Relaxed structures from a DFT study of B on Si's site next to C on N's site in Si3N4 (P63/m); on the N site with 3 Si at a mean 1.73 Å

They can include metastable forms, forms that only their symmetry keeps from distorting, and reference structures, such as a clean host or a free molecule. Many lattices were held, and may come from another functional. Learned potentials proposed many of the starting structures, and made any amorphous part.

A supercell with the defect (1 B, 1 C, 95 N and 71 Si atoms, charge +1, net moment 1 μB), relaxed in HSE06:
168
Lattice="0 -13.173 0 11.4082 -6.5865 0 -3.8027 6.5865 11.6245" pbc="T T T"
N 8.701 -15.385 0.711
B 5.952 -14.343 0.701
Si 10.061 -14.322 0.721
N 5.305 -13.021 0.716
N 1.375 -11.16 0.719
N 8.976 -11.206 0.722
Si -0.225 -10.493 0.724
Si 7.398 -10.493 0.717
N 0.011 -8.788 0.733
N 4.823 -8.753 0.73
N 7.605 -8.781 0.713
Si 1.599 -8.13 0.73
Si 9.192 -8.101 0.709
Si 6.229 -7.741 0.722
N 1.366 -6.413 0.721
N 9.008 -6.376 0.72
N 5.198 -4.659 0.726
N 0.961 -2.155 0.717
Si 3.607 -4.033 0.815
Si 2.329 -1.097 0.812
C 3.605 -2.286 1.518
N 6.342 -14.968 2.006
Si 7.856 -15.837 2.136
N 10.395 -17.594 2.186
N 10.001 -13.379 2.179
N 2.246 -13.276 2.207
Si 5.188 -12.01 2.15
Si 9.799 -11.659 2.178
Si 2.186 -11.564 2.189
N 3.808 -10.973 2.157
N 6.587 -10.994 2.171
Si 4.02 -9.25 2.184
N 2.426 -8.564 2.199
N 10.016 -8.56 2.174
N 6.208 -6.798 2.184
Si 1.315 -5.512 2.195
Si 8.99 -5.432 2.18
Si 6.044 -5.079 2.173
N 2.787 -4.634 2.21
N -0.012 -4.408 2.181
N 7.612 -4.375 2.178
Si 0.176 -2.696 2.167
N 3.761 -2.216 3.045
Si 5.47 -14.63 3.455
N 8.622 -15.345 3.614
Si 10.024 -14.322 3.636
N 5.175 -12.956 3.604
N 8.973 -11.209 3.634
Si -0.232 -10.493 3.648
Si 7.392 -10.497 3.629
N -0.019 -8.787 3.647
N 4.816 -8.758 3.644
N 7.601 -8.784 3.632
Si 9.187 -8.104 3.631
Si 6.224 -7.746 3.638
N 9.009 -6.378 3.636
N 5.198 -4.599 3.624
Si 3.581 -4.036 3.587
N 1.009 -2.2 3.623
Si 2.321 -1.098 3.582
N 1.375 -11.141 3.657
Si 1.578 -8.138 3.663
N 1.349 -6.422 3.664
Si 7.799 -2.673 5.048
N 6.177 -1.98 4.964
Si 5.179 -12.011 5.072
Si 2.211 -11.639 5.084
N 3.801 -10.977 5.078
N 6.586 -11.004 5.079
Si 4.007 -9.257 5.099
N 2.418 -8.566 5.123
N -1.415 -6.795 5.095
N 6.191 -6.793 5.088
Si 1.359 -5.447 5.089
Si 8.983 -5.432 5.095
Si -1.601 -5.073 5.09
Si 6.021 -5.071 5.089
N -0.007 -4.395 5.088
N 2.782 -4.404 5.059
N 7.601 -4.388 5.081
Si 0.194 -2.683 5.088
N -1.38 -1.966 5.084
N 2.403 -0.218 5.054
N -1.025 2.176 5.104
N 3.794 -2.2 6.408
N 8.59 -15.328 6.51
N 5.21 -12.97 6.513
N 1.369 -11.221 6.541
N 8.978 -11.213 6.547
Si 7.395 -10.502 6.537
N 7.602 -8.784 6.534
Si 9.192 -8.103 6.543
Si -1.392 -7.744 6.548
Si 6.219 -7.745 6.544
N 1.42 -6.379 6.549
N 5.178 -4.616 6.533
Si 3.596 -3.92 6.521
N 1.012 -2.179 6.532
Si 5.387 -1.516 6.468
Si 2.409 -1.162 6.519
Si -0.212 -10.501 6.559
N -0.007 -8.784 6.581
N 4.81 -8.758 6.553
Si 1.588 -8.109 6.587
N 9.016 -6.375 6.551
N 6.211 -1.971 7.938
Si 5.185 -12.019 7.978
N 3.801 -10.981 7.983
N 6.59 -11.003 7.989
Si 4.005 -9.261 8.01
N -1.397 -6.807 8.015
N 6.2 -6.792 7.993
Si 1.38 -5.423 7.992
Si -1.59 -5.079 8.001
Si 6.017 -5.069 7.991
N -0.003 -4.39 7.994
N 2.785 -4.401 7.974
N 7.606 -4.385 7.99
Si 0.203 -2.675 7.993
Si 7.804 -2.667 7.972
N -1.377 -1.966 7.994
N 2.397 -0.216 7.973
Si -2.417 1.163 8.007
Si 2.213 1.513 7.992
N -1.015 2.194 8.026
N 2.414 -8.557 8.06
Si 7.4 -10.504 9.445
N 7.611 -8.785 9.447
Si 6.228 -7.745 9.446
N 1.406 -6.363 9.446
N 5.178 -4.617 9.439
Si 3.595 -3.913 9.431
N 1.019 -2.182 9.443
N 3.8 -2.199 9.398
Si 5.386 -1.516 9.408
Si 2.421 -1.163 9.431
N 5.205 0.207 9.43
N -2.791 4.419 9.433
N 4.824 -8.765 9.452
Si 1.614 -8.071 9.546
Si -1.375 -7.749 9.481
N -2.423 -4.634 9.457
Si -2.206 -1.516 9.452
N -2.379 0.214 9.46
N 1.381 1.965 9.452
Si -0.198 2.676 9.488
N 0.021 -8.78 9.595
Si 5.18 -12.015 10.887
N 3.797 -10.964 10.893
N 6.588 -11.006 10.893
Si 4.027 -9.248 10.916
N -1.391 -6.806 10.948
N 6.203 -6.789 10.894
Si 1.397 -5.436 10.897
Si -1.584 -5.064 10.915
Si 6.013 -5.067 10.893
N 0.014 -4.403 10.923
N 2.789 -4.403 10.888
N 7.604 -4.386 10.899
Si 0.219 -2.681 10.902
Si 7.794 -2.669 10.878
N -1.364 -1.977 10.9
N 6.212 -1.969 10.868
N 2.407 -0.216 10.885
Si -2.428 1.156 10.917
Si 2.224 1.504 10.893
N 2.494 -8.402 11.03
N -1.011 2.191 10.953
